Relaxed structures from a DFT study of the etch step (*NH)2(*O)Si(OH) + HF(g) + HF(g) → (*NH)2(*O)SiF + HF(g) + H2O(g) (HF replacing OH, with a second HF as the proton's relay) on amorphous Si2N2O with 1.7 NH2, 3.4 OH and 3.4 NH per nm²

They can include metastable forms, forms that only their symmetry keeps from distorting, and reference structures, such as a clean host or a free molecule. Many lattices were held, and may come from another functional. Learned potentials proposed many of the starting structures, and made any amorphous part.

A slab (2 F, 26 H, 38 N, 18 O and 35 Si atoms), relaxed in r2SCAN+rVV10 with the first 43 atoms held:
119
Lattice="10.922 0 0 0.0679 10.7905 0 0 0 27.5" pbc="T T F"
H 0.708 9.594 6
H 10.115 7.177 6.79
N 0.896 10.101 6.853
H 7.609 5.787 6.981
H 4.85 7.588 7.139
H 3.106 3.447 7.18
H 0.412 4.178 7.151
H 6.426 8.573 7.28
H 3.903 5.499 7.486
H 7.761 3.693 7.649
O 9.733 1.228 7.785
H 4.053 0.94 7.923
N 7.094 8.241 7.956
Si 10.594 10.637 7.956
N 2.712 3.195 8.079
Si 4.576 6.609 8.206
Si 7.427 6.565 8.23
Si 10.137 7.73 8.165
N 9.49 9.339 8.226
N 7.232 0.273 8.261
Si 1.631 9.395 8.302
H 3.095 9.39 8.338
N 7.762 3.069 8.437
Si 1.142 3.917 8.402
H 6.286 0.528 8.525
Si 8.35 1.501 8.583
N 0.922 7.84 8.628
Si 3.59 1.934 8.909
Si 7.85 9.495 8.861
N 6.018 6.035 9.082
N 8.939 6.819 9.06
N 0.775 10.541 9.269
N 3.588 7.161 9.469
O 0.424 2.97 9.571
N 1.164 5.246 9.554
Si 1.85 6.815 9.665
O 4.874 2.335 9.835
O 2.588 1.441 10.069
Si 8.107 3.356 10.133
N 8.503 1.684 10.305
N 9.365 4.446 10.44
Si 9.002 6.091 10.548
Si 0.161 4.258 10.594
Si 1.458 0.442 10.607
N 7.65 9.656 10.612
Si 6.164 5.466 10.733
N 6.686 3.825 10.958
Si 3.826 7.18 11.19
Si 7.757 0.537 11.255
Si 5.562 2.563 11.29
O 10.34 6.62 11.272
N 2.098 7.267 11.348
O 2.447 10.046 11.295
N 7.528 6.301 11.397
O 4.8 5.902 11.504
N 0.426 1.062 11.869
N 6.245 1.094 11.965
Si 1.803 8.786 12.089
N 0.131 9.121 12.074
O 4.359 8.375 12.162
O 4.582 3.37 12.282
N 0.45 4.035 12.309
Si 7.959 9.209 12.322
Si 10.42 7.648 12.535
N 8.796 10.731 12.535
Si 10.465 10.634 12.657
Si 0.843 2.435 12.852
Si 8.025 6.399 13.038
N 8.825 7.913 12.968
N 2.458 2.207 13.327
N 6.634 9.326 13.419
Si 5.92 0.165 13.462
Si 3.696 3.355 13.607
Si 10.797 5.078 13.716
N 0.355 6.751 13.68
Si 3.953 8.94 13.694
N 9.017 5.146 13.77
N 2.273 8.688 13.759
N 4.308 10.64 13.827
O 3.2 4.784 14.14
O 10.875 2.207 14.234
N 6.895 6.437 14.298
O 10.76 10.528 14.286
Si 3.26 1.128 14.424
O 6.643 1.005 14.67
Si 6.457 8.085 14.696
Si 1.282 7.681 14.808
N 4.4 2.391 14.857
O 6.764 3.731 14.902
N 4.767 8.11 14.935
Si 7.737 5.035 14.988
N 0.715 4.591 15.126
Si 0.29 0.955 15.213
H 4.378 7.198 15.154
Si 6.039 2.344 15.381
H 10.694 9.173 15.405
N 1.992 0.857 15.601
Si 2.382 5.022 15.568
H 0.273 3.868 15.67
O 0.341 8.524 15.843
N 2.178 6.688 15.85
O 7.331 8.565 15.993
H 2.164 0.18 16.342
H 2.098 2.61 16.315
H 2.854 7.159 16.434
F 3.916 5.153 16.473
H 7.697 7.847 16.522
O 10.466 1.059 16.643
N 8.282 5.221 16.584
H 9.505 0.998 16.651
O 2.256 3.514 16.722
H 9.201 5.611 16.746
N 6.352 2.125 17.042
H 8.055 4.513 17.269
H 6.38 1.166 17.362
H 2.986 3.405 17.369
H 5.889 2.705 17.73
H 4.299 4.536 17.722
F 4.306 3.881 18.441

A slab (2 F, 26 H, 38 N, 18 O and 35 Si atoms), relaxed in r2SCAN+rVV10 with the first 43 atoms held:
119
Lattice="10.922 0 0 0.0679 10.7905 0 0 0 27.5" pbc="T T F"
H 0.708 9.594 6
H 10.115 7.177 6.79
N 0.896 10.101 6.853
H 7.609 5.787 6.981
H 4.85 7.588 7.139
H 3.106 3.447 7.18
H 0.412 4.178 7.151
H 6.426 8.573 7.28
H 3.903 5.499 7.486
H 7.761 3.693 7.649
O 9.733 1.228 7.785
H 4.053 0.94 7.923
N 7.094 8.241 7.956
Si 10.594 10.637 7.956
N 2.712 3.195 8.079
Si 4.576 6.609 8.206
Si 7.427 6.565 8.23
Si 10.137 7.73 8.165
N 9.49 9.339 8.226
N 7.232 0.273 8.261
Si 1.631 9.395 8.302
H 3.095 9.39 8.338
N 7.762 3.069 8.437
Si 1.142 3.917 8.402
H 6.286 0.528 8.525
Si 8.35 1.501 8.583
N 0.922 7.84 8.628
Si 3.59 1.934 8.909
Si 7.85 9.495 8.861
N 6.018 6.035 9.082
N 8.939 6.819 9.06
N 0.775 10.541 9.269
N 3.588 7.161 9.469
O 0.424 2.97 9.571
N 1.164 5.246 9.554
Si 1.85 6.815 9.665
O 4.874 2.335 9.835
O 2.588 1.441 10.069
Si 8.107 3.356 10.133
N 8.503 1.684 10.305
N 9.365 4.446 10.44
Si 9.002 6.091 10.548
Si 0.161 4.258 10.594
Si 1.458 0.442 10.605
N 7.649 9.657 10.614
Si 6.164 5.467 10.731
N 6.686 3.828 10.956
Si 3.836 7.18 11.187
Si 7.761 0.538 11.254
Si 5.564 2.567 11.292
O 10.341 6.601 11.284
N 2.105 7.255 11.348
O 2.455 10.038 11.264
N 7.525 6.308 11.394
O 4.798 5.895 11.502
N 0.432 1.045 11.878
N 6.262 1.108 11.968
N 0.134 9.105 12.046
O 4.389 8.38 12.14
Si 1.806 8.784 12.056
O 4.587 3.367 12.295
N 0.422 4.02 12.322
Si 7.959 9.214 12.328
Si 10.427 7.641 12.538
N 8.799 10.731 12.532
Si 10.467 10.611 12.657
Si 0.824 2.416 12.876
Si 8.005 6.416 13.038
N 8.831 7.916 12.969
N 2.443 2.229 13.336
N 6.638 9.344 13.432
Si 5.923 0.191 13.463
Si 3.684 3.359 13.61
Si 10.744 5.065 13.702
N 0.368 6.739 13.69
N 2.303 8.692 13.711
Si 3.983 8.983 13.66
N 8.987 5.152 13.761
N 4.307 10.689 13.767
O 3.205 4.823 14.117
O 10.874 2.133 14.257
N 6.886 6.46 14.307
O 10.744 10.444 14.279
Si 3.241 1.134 14.432
O 6.619 1.031 14.692
Si 6.449 8.109 14.717
Si 1.364 7.691 14.761
N 4.369 2.415 14.878
O 6.728 3.76 14.908
N 4.774 8.207 14.942
Si 7.716 5.052 14.995
N 0.642 4.546 15.118
Si 0.32 0.86 15.207
Si 6.008 2.372 15.396
Si 2.231 5.061 15.41
H 4.244 7.47 15.401
N 1.997 0.707 15.539
H 10.753 9.077 15.512
H 0.247 3.917 15.813
N 2.361 6.709 15.768
O 0.473 8.462 15.894
O 7.346 8.552 16.015
H 2.214 0.08 16.308
H 7.702 7.815 16.525
H 9.489 0.636 16.556
O 10.427 0.857 16.621
N 8.282 5.217 16.586
F 2.788 4.258 16.682
H 9.221 5.568 16.731
H 2.187 6.934 16.743
N 6.31 2.201 17.066
H 8.099 4.465 17.237
H 3.082 2.578 17.336
H 6.196 1.271 17.449
H 10.733 2.402 17.604
H 5.902 2.869 17.706
O 0.1 3.312 17.787
F 3.042 2.059 18.111
H 0.947 3.198 18.232

A slab (2 F, 26 H, 38 N, 18 O and 35 Si atoms), relaxed in r2SCAN+rVV10 with the first 43 atoms held:
119
Lattice="10.922 0 0 0.0679 10.7905 0 0 0 27.5" pbc="T T F"
H 0.708 9.594 6
H 10.115 7.177 6.79
N 0.896 10.101 6.853
H 7.609 5.787 6.981
H 4.85 7.588 7.139
H 3.106 3.447 7.18
H 0.412 4.178 7.151
H 6.426 8.573 7.28
H 3.903 5.499 7.486
H 7.761 3.693 7.649
O 9.733 1.228 7.785
H 4.053 0.94 7.923
N 7.094 8.241 7.956
Si 10.594 10.637 7.956
N 2.712 3.195 8.079
Si 4.576 6.609 8.206
Si 7.427 6.565 8.23
Si 10.137 7.73 8.165
N 9.49 9.339 8.226
N 7.232 0.273 8.261
Si 1.631 9.395 8.302
H 3.095 9.39 8.338
N 7.762 3.069 8.437
Si 1.142 3.917 8.402
H 6.286 0.528 8.525
Si 8.35 1.501 8.583
N 0.922 7.84 8.628
Si 3.59 1.934 8.909
Si 7.85 9.495 8.861
N 6.018 6.035 9.082
N 8.939 6.819 9.06
N 0.775 10.541 9.269
N 3.588 7.161 9.469
O 0.424 2.97 9.571
N 1.164 5.246 9.554
Si 1.85 6.815 9.665
O 4.874 2.335 9.835
O 2.588 1.441 10.069
Si 8.107 3.356 10.133
N 8.503 1.684 10.305
N 9.365 4.446 10.44
Si 9.002 6.091 10.548
Si 0.161 4.258 10.594
Si 1.458 0.439 10.608
N 7.654 9.653 10.612
Si 6.16 5.464 10.727
N 6.687 3.827 10.953
Si 7.767 0.532 11.249
Si 3.834 7.177 11.19
Si 5.574 2.559 11.285
O 10.336 6.602 11.296
N 2.102 7.254 11.349
O 2.449 10.032 11.269
N 7.522 6.306 11.383
O 4.792 5.886 11.497
N 0.433 1.04 11.886
N 6.262 1.097 11.948
O 4.388 8.374 12.147
Si 1.802 8.778 12.066
N 0.131 9.104 12.071
O 4.611 3.348 12.309
N 0.412 4.019 12.326
Si 7.954 9.214 12.33
N 8.799 10.73 12.532
Si 10.414 7.64 12.554
Si 10.464 10.611 12.678
Si 0.827 2.415 12.87
Si 7.982 6.412 13.028
N 8.815 7.911 12.971
N 2.447 2.235 13.336
Si 5.918 0.196 13.446
N 6.63 9.351 13.428
Si 3.683 3.369 13.599
Si 10.728 5.074 13.708
N 0.356 6.742 13.708
N 2.305 8.683 13.719
Si 3.982 8.989 13.664
N 8.967 5.158 13.771
N 4.303 10.702 13.755
O 3.173 4.829 14.074
O 10.896 2.145 14.265
N 6.832 6.456 14.262
O 10.725 10.463 14.304
Si 3.237 1.136 14.432
O 6.593 1.069 14.655
Si 6.444 8.108 14.714
Si 1.366 7.685 14.776
N 4.346 2.449 14.921
O 6.721 3.797 14.991
Si 7.7 5.102 15.014
N 4.773 8.238 14.961
Si 0.319 0.87 15.235
N 0.603 4.565 15.151
Si 6.015 2.384 15.427
Si 2.232 5.033 15.412
H 4.25 7.498 15.424
N 2.005 0.683 15.529
H 0.345 3.66 15.517
H 10.761 9.082 15.544
N 2.348 6.681 15.777
O 0.497 8.474 15.91
O 7.362 8.486 16.01
H 2.279 10.78 16.241
H 3.424 3.38 16.287
H 7.811 7.721 16.404
O 2.869 4.123 16.643
N 8.317 5.448 16.551
H 9.535 0.907 16.675
O 10.497 0.964 16.664
H 9.318 5.532 16.666
H 2.218 6.919 16.756
N 6.306 2.148 17.07
H 7.851 5.131 17.392
H 6.186 1.242 17.495
H 6.316 2.902 17.744
H 3.488 4.824 17.745
F 3.913 5.376 18.455
F 6.283 4.697 18.599
H 5.375 5.006 18.592

A slab (2 F, 26 H, 38 N, 18 O and 35 Si atoms), relaxed in r2SCAN+rVV10 with the first 43 atoms held:
119
Lattice="10.922 0 0 0.0679 10.7905 0 0 0 27.5" pbc="T T F"
H 0.708 9.594 6
H 10.115 7.177 6.79
N 0.896 10.101 6.853
H 7.609 5.787 6.981
H 4.85 7.588 7.139
H 3.106 3.447 7.18
H 0.412 4.178 7.151
H 6.426 8.573 7.28
H 3.903 5.499 7.486
H 7.761 3.693 7.649
O 9.733 1.228 7.785
H 4.053 0.94 7.923
N 7.094 8.241 7.956
Si 10.594 10.637 7.956
N 2.712 3.195 8.079
Si 4.576 6.609 8.206
Si 7.427 6.565 8.23
Si 10.137 7.73 8.165
N 9.49 9.339 8.226
N 7.232 0.273 8.261
Si 1.631 9.395 8.302
H 3.095 9.39 8.338
N 7.762 3.069 8.437
Si 1.142 3.917 8.402
H 6.286 0.528 8.525
Si 8.35 1.501 8.583
N 0.922 7.84 8.628
Si 3.59 1.934 8.909
Si 7.85 9.495 8.861
N 6.018 6.035 9.082
N 8.939 6.819 9.06
N 0.775 10.541 9.269
N 3.588 7.161 9.469
O 0.424 2.97 9.571
N 1.164 5.246 9.554
Si 1.85 6.815 9.665
O 4.874 2.335 9.835
O 2.588 1.441 10.069
Si 8.107 3.356 10.133
N 8.503 1.684 10.305
N 9.365 4.446 10.44
Si 9.002 6.091 10.548
Si 0.161 4.258 10.594
Si 1.458 0.438 10.609
N 7.657 9.655 10.609
Si 6.163 5.466 10.73
N 6.688 3.828 10.953
Si 3.832 7.172 11.189
Si 7.77 0.533 11.251
Si 5.574 2.562 11.283
O 10.337 6.607 11.293
N 2.101 7.253 11.348
O 2.45 10.031 11.269
N 7.524 6.304 11.395
O 4.792 5.883 11.497
N 0.433 1.038 11.887
N 6.266 1.102 11.951
O 4.389 8.368 12.143
Si 1.804 8.777 12.068
N 0.135 9.106 12.084
O 4.608 3.348 12.303
N 0.416 4.022 12.322
Si 7.959 9.208 12.318
N 8.799 10.726 12.534
Si 10.421 7.637 12.557
Si 10.465 10.613 12.688
Si 0.825 2.42 12.865
Si 7.996 6.409 13.044
N 8.821 7.912 12.972
N 2.445 2.234 13.329
Si 5.91 0.184 13.431
N 6.622 9.342 13.399
Si 3.683 3.364 13.595
Si 10.734 5.067 13.716
N 0.363 6.736 13.708
N 2.31 8.674 13.719
Si 3.985 8.979 13.659
N 4.298 10.692 13.741
N 8.977 5.154 13.777
O 3.19 4.826 14.077
O 10.885 2.153 14.252
N 6.867 6.463 14.303
O 10.71 10.474 14.321
Si 3.232 1.126 14.416
O 6.582 1.016 14.678
Si 6.451 8.11 14.699
Si 1.375 7.674 14.777
N 4.35 2.43 14.906
O 6.737 3.755 14.932
Si 7.714 5.066 15.026
N 4.781 8.232 14.958
N 0.633 4.551 15.136
Si 0.317 0.894 15.232
Si 6.017 2.368 15.408
Si 2.248 5.026 15.416
H 4.259 7.488 15.418
N 2.002 0.673 15.513
H 10.787 9.089 15.536
H 0.286 3.747 15.637
N 2.364 6.676 15.778
O 0.516 8.477 15.909
O 7.406 8.503 15.97
H 7.446 9.442 16.176
H 2.264 10.74 16.199
H 3.427 3.368 16.298
N 8.334 5.171 16.584
O 10.513 1.023 16.669
H 9.566 1.199 16.692
O 2.885 4.12 16.65
H 8.95 5.946 16.793
H 2.222 6.912 16.757
N 6.312 2.165 17.06
H 7.748 4.957 17.382
H 6.03 1.316 17.527
H 6.339 2.944 17.706
H 3.5 4.796 17.774
F 3.92 5.324 18.502
H 5.372 4.92 18.702
F 6.272 4.594 18.754

A slab (2 F, 26 H, 38 N, 18 O and 35 Si atoms), relaxed in r2SCAN+rVV10 with the first 43 atoms held:
119
Lattice="10.922 0 0 0.0679 10.7905 0 0 0 27.5" pbc="T T F"
H 0.708 9.594 6
H 10.115 7.177 6.79
N 0.896 10.101 6.853
H 7.609 5.787 6.981
H 4.85 7.588 7.139
H 3.106 3.447 7.18
H 0.412 4.178 7.151
H 6.426 8.573 7.28
H 3.903 5.499 7.486
H 7.761 3.693 7.649
O 9.733 1.228 7.785
H 4.053 0.94 7.923
N 7.094 8.241 7.956
Si 10.594 10.637 7.956
N 2.712 3.195 8.079
Si 4.576 6.609 8.206
Si 7.427 6.565 8.23
Si 10.137 7.73 8.165
N 9.49 9.339 8.226
N 7.232 0.273 8.261
Si 1.631 9.395 8.302
H 3.095 9.39 8.338
N 7.762 3.069 8.437
Si 1.142 3.917 8.402
H 6.286 0.528 8.525
Si 8.35 1.501 8.583
N 0.922 7.84 8.628
Si 3.59 1.934 8.909
Si 7.85 9.495 8.861
N 6.018 6.035 9.082
N 8.939 6.819 9.06
N 0.775 10.541 9.269
N 3.588 7.161 9.469
O 0.424 2.97 9.571
N 1.164 5.246 9.554
Si 1.85 6.815 9.665
O 4.874 2.335 9.835
O 2.588 1.441 10.069
Si 8.107 3.356 10.133
N 8.503 1.684 10.305
N 9.365 4.446 10.44
Si 9.002 6.091 10.548
Si 0.161 4.258 10.594
Si 1.458 0.439 10.606
N 7.654 9.655 10.611
Si 6.165 5.468 10.731
N 6.688 3.828 10.953
Si 3.835 7.176 11.188
Si 7.768 0.534 11.251
Si 5.576 2.56 11.283
O 10.34 6.6 11.29
N 2.104 7.252 11.348
O 2.453 10.035 11.268
N 7.524 6.309 11.395
O 4.795 5.888 11.5
N 0.429 1.038 11.88
N 6.266 1.101 11.956
O 4.389 8.379 12.135
Si 1.805 8.779 12.06
N 0.135 9.102 12.057
O 4.602 3.347 12.297
N 0.411 4.017 12.325
Si 7.96 9.213 12.325
Si 10.425 7.638 12.547
N 8.801 10.73 12.531
Si 10.466 10.605 12.67
Si 0.817 2.413 12.866
Si 7.999 6.424 13.044
N 8.83 7.919 12.969
N 2.438 2.229 13.323
Si 5.921 0.187 13.447
N 6.638 9.347 13.424
Si 3.669 3.368 13.581
Si 10.728 5.071 13.714
N 0.361 6.739 13.707
N 2.304 8.681 13.714
Si 3.982 8.981 13.654
N 4.304 10.695 13.743
N 8.972 5.159 13.768
O 3.174 4.83 14.06
O 10.891 2.135 14.263
N 6.881 6.485 14.313
O 10.73 10.447 14.295
Si 3.23 1.125 14.41
O 6.585 1.046 14.677
Si 6.444 8.135 14.731
O 6.703 3.765 14.839
Si 1.373 7.678 14.772
N 4.33 2.442 14.904
N 4.768 8.223 14.941
Si 7.681 5.065 14.997
N 0.622 4.553 15.143
Si 0.319 0.857 15.223
Si 6.002 2.393 15.378
Si 2.243 5.029 15.409
H 4.253 7.501 15.437
N 2.006 0.675 15.517
H 0.326 3.683 15.558
H 10.75 9.047 15.567
N 2.359 6.676 15.778
O 0.517 8.466 15.919
O 7.344 8.628 16.004
H 3.366 3.318 16.21
H 2.279 10.749 16.206
H 9.535 0.831 16.649
O 2.906 4.105 16.621
N 8.167 5.136 16.606
O 10.492 0.939 16.654
H 2.19 6.911 16.752
H 7.102 8.155 16.813
H 8.901 5.756 16.914
N 6.324 2.257 17.042
H 8.057 4.328 17.201
H 6.264 1.339 17.461
H 3.962 4.564 17.485
F 5.594 7.113 17.62
H 5.969 2.963 17.674
H 5.362 6.208 17.792
F 4.774 4.775 18.03

A slab (2 F, 26 H, 38 N, 18 O and 35 Si atoms), relaxed in r2SCAN+rVV10 with the first 43 atoms held:
119
Lattice="10.922 0 0 0.0679 10.7905 0 0 0 27.5" pbc="T T F"
H 0.708 9.594 6
H 10.115 7.177 6.79
N 0.896 10.101 6.853
H 7.609 5.787 6.981
H 4.85 7.588 7.139
H 3.106 3.447 7.18
H 0.412 4.178 7.151
H 6.426 8.573 7.28
H 3.903 5.499 7.486
H 7.761 3.693 7.649
O 9.733 1.228 7.785
H 4.053 0.94 7.923
N 7.094 8.241 7.956
Si 10.594 10.637 7.956
N 2.712 3.195 8.079
Si 4.576 6.609 8.206
Si 7.427 6.565 8.23
Si 10.137 7.73 8.165
N 9.49 9.339 8.226
N 7.232 0.273 8.261
Si 1.631 9.395 8.302
H 3.095 9.39 8.338
N 7.762 3.069 8.437
Si 1.142 3.917 8.402
H 6.286 0.528 8.525
Si 8.35 1.501 8.583
N 0.922 7.84 8.628
Si 3.59 1.934 8.909
Si 7.85 9.495 8.861
N 6.018 6.035 9.082
N 8.939 6.819 9.06
N 0.775 10.541 9.269
N 3.588 7.161 9.469
O 0.424 2.97 9.571
N 1.164 5.246 9.554
Si 1.85 6.815 9.665
O 4.874 2.335 9.835
O 2.588 1.441 10.069
Si 8.107 3.356 10.133
N 8.503 1.684 10.305
N 9.365 4.446 10.44
Si 9.002 6.091 10.548
Si 0.161 4.258 10.594
Si 1.458 0.439 10.607
N 7.654 9.653 10.613
Si 6.161 5.464 10.727
N 6.687 3.827 10.954
Si 7.767 0.533 11.25
Si 3.834 7.178 11.19
Si 5.574 2.559 11.285
O 10.335 6.602 11.297
N 2.102 7.253 11.349
O 2.449 10.032 11.27
N 7.522 6.306 11.383
O 4.792 5.887 11.497
N 0.432 1.04 11.884
N 6.262 1.098 11.948
O 4.387 8.375 12.147
Si 1.801 8.778 12.066
N 0.13 9.103 12.068
O 4.609 3.348 12.306
N 0.411 4.019 12.327
Si 7.954 9.215 12.331
N 8.799 10.731 12.534
Si 10.414 7.641 12.554
Si 10.465 10.611 12.676
Si 0.826 2.415 12.869
Si 7.982 6.413 13.029
N 8.815 7.912 12.972
N 2.445 2.235 13.336
Si 5.917 0.196 13.447
N 6.629 9.352 13.429
Si 3.681 3.37 13.596
Si 10.727 5.074 13.709
N 0.356 6.742 13.709
N 2.303 8.684 13.718
Si 3.981 8.989 13.664
N 8.967 5.16 13.774
N 4.302 10.703 13.755
O 3.172 4.83 14.07
O 10.895 2.143 14.265
N 6.831 6.458 14.263
O 10.732 10.46 14.301
Si 3.237 1.137 14.432
O 6.59 1.071 14.655
Si 6.443 8.11 14.715
Si 1.365 7.685 14.776
N 4.344 2.451 14.919
O 6.72 3.798 14.993
Si 7.698 5.103 15.015
N 4.771 8.239 14.961
Si 0.32 0.869 15.233
N 0.604 4.565 15.151
Si 6.013 2.385 15.427
Si 2.232 5.034 15.409
H 4.249 7.499 15.424
N 2.005 0.686 15.531
H 0.344 3.661 15.52
H 10.763 9.083 15.548
N 2.348 6.681 15.775
O 0.498 8.474 15.913
O 7.359 8.489 16.011
H 2.279 10.783 16.243
H 3.426 3.379 16.278
H 7.803 7.724 16.41
O 2.875 4.125 16.638
N 8.309 5.447 16.556
H 9.532 0.9 16.668
O 10.493 0.957 16.661
H 9.308 5.547 16.674
H 2.223 6.919 16.755
N 6.298 2.147 17.07
H 7.847 5.121 17.396
H 6.184 1.239 17.492
H 6.321 2.897 17.748
H 3.528 4.838 17.709
F 3.971 5.404 18.398
H 5.415 4.992 18.6
F 6.315 4.664 18.652

A slab (1 F, 23 H, 38 N, 17 O and 35 Si atoms), relaxed in r2SCAN+rVV10 with the first 43 atoms held:
114
Lattice="10.922 0 0 0.0679 10.7905 0 0 0 27.5" pbc="T T F"
H 0.708 9.594 6
H 10.115 7.177 6.79
N 0.896 10.101 6.853
H 7.609 5.787 6.981
H 4.85 7.588 7.139
H 3.106 3.447 7.18
H 0.412 4.178 7.151
H 6.426 8.573 7.28
H 3.903 5.499 7.486
H 7.761 3.693 7.649
O 9.733 1.228 7.785
H 4.053 0.94 7.923
N 7.094 8.241 7.956
Si 10.594 10.637 7.956
N 2.712 3.195 8.079
Si 4.576 6.609 8.206
Si 7.427 6.565 8.23
Si 10.137 7.73 8.165
N 9.49 9.339 8.226
N 7.232 0.273 8.261
Si 1.631 9.395 8.302
H 3.095 9.39 8.338
N 7.762 3.069 8.437
Si 1.142 3.917 8.402
H 6.286 0.528 8.525
Si 8.35 1.501 8.583
N 0.922 7.84 8.628
Si 3.59 1.934 8.909
Si 7.85 9.495 8.861
N 6.018 6.035 9.082
N 8.939 6.819 9.06
N 0.775 10.541 9.269
N 3.588 7.161 9.469
O 0.424 2.97 9.571
N 1.164 5.246 9.554
Si 1.85 6.815 9.665
O 4.874 2.335 9.835
O 2.588 1.441 10.069
Si 8.107 3.356 10.133
N 8.503 1.684 10.305
N 9.365 4.446 10.44
Si 9.002 6.091 10.548
Si 0.161 4.258 10.594
Si 1.458 0.44 10.606
N 7.649 9.659 10.614
Si 6.162 5.466 10.729
N 6.686 3.829 10.955
Si 3.835 7.179 11.187
Si 7.761 0.54 11.256
Si 5.561 2.57 11.293
O 10.34 6.603 11.288
N 2.104 7.255 11.348
O 2.454 10.036 11.266
N 7.523 6.31 11.387
O 4.798 5.896 11.5
N 0.433 1.041 11.883
N 6.264 1.113 11.973
O 4.39 8.379 12.138
Si 1.807 8.782 12.062
N 0.136 9.107 12.064
O 4.579 3.381 12.283
N 0.422 4.017 12.323
Si 7.958 9.214 12.327
Si 10.425 7.641 12.544
N 8.799 10.731 12.533
Si 10.466 10.613 12.673
Si 0.836 2.413 12.869
Si 8 6.418 13.029
N 8.828 7.915 12.968
N 2.451 2.232 13.334
N 6.639 9.339 13.432
Si 5.929 0.188 13.466
Si 3.692 3.363 13.611
Si 10.741 5.072 13.698
N 8.983 5.155 13.75
N 0.364 6.739 13.698
N 2.308 8.682 13.714
Si 3.987 8.979 13.659
N 4.315 10.682 13.761
O 3.2 4.811 14.145
O 10.904 2.143 14.267
N 6.874 6.454 14.289
O 10.729 10.462 14.299
Si 3.254 1.131 14.423
O 6.636 1.017 14.698
Si 6.447 8.102 14.714
N 4.394 2.403 14.849
Si 1.367 7.685 14.765
O 6.742 3.749 14.889
N 4.773 8.203 14.945
Si 7.709 5.052 14.976
N 0.602 4.564 15.149
Si 0.339 0.865 15.227
Si 6.017 2.365 15.383
Si 2.221 5.036 15.442
H 4.245 7.458 15.395
N 2.019 0.671 15.518
H 0.34 3.656 15.505
H 10.77 9.096 15.509
N 2.341 6.691 15.78
O 0.481 8.471 15.893
O 7.342 8.525 16.019
H 2.294 10.763 16.224
H 7.715 7.779 16.504
H 9.546 0.846 16.639
N 8.263 5.247 16.572
O 10.505 0.941 16.656
F 2.736 4.213 16.698
H 9.212 5.574 16.702
H 2.161 6.922 16.752
N 6.313 2.212 17.06
H 8.048 4.514 17.236
H 6.291 1.272 17.433
H 5.816 2.832 17.686
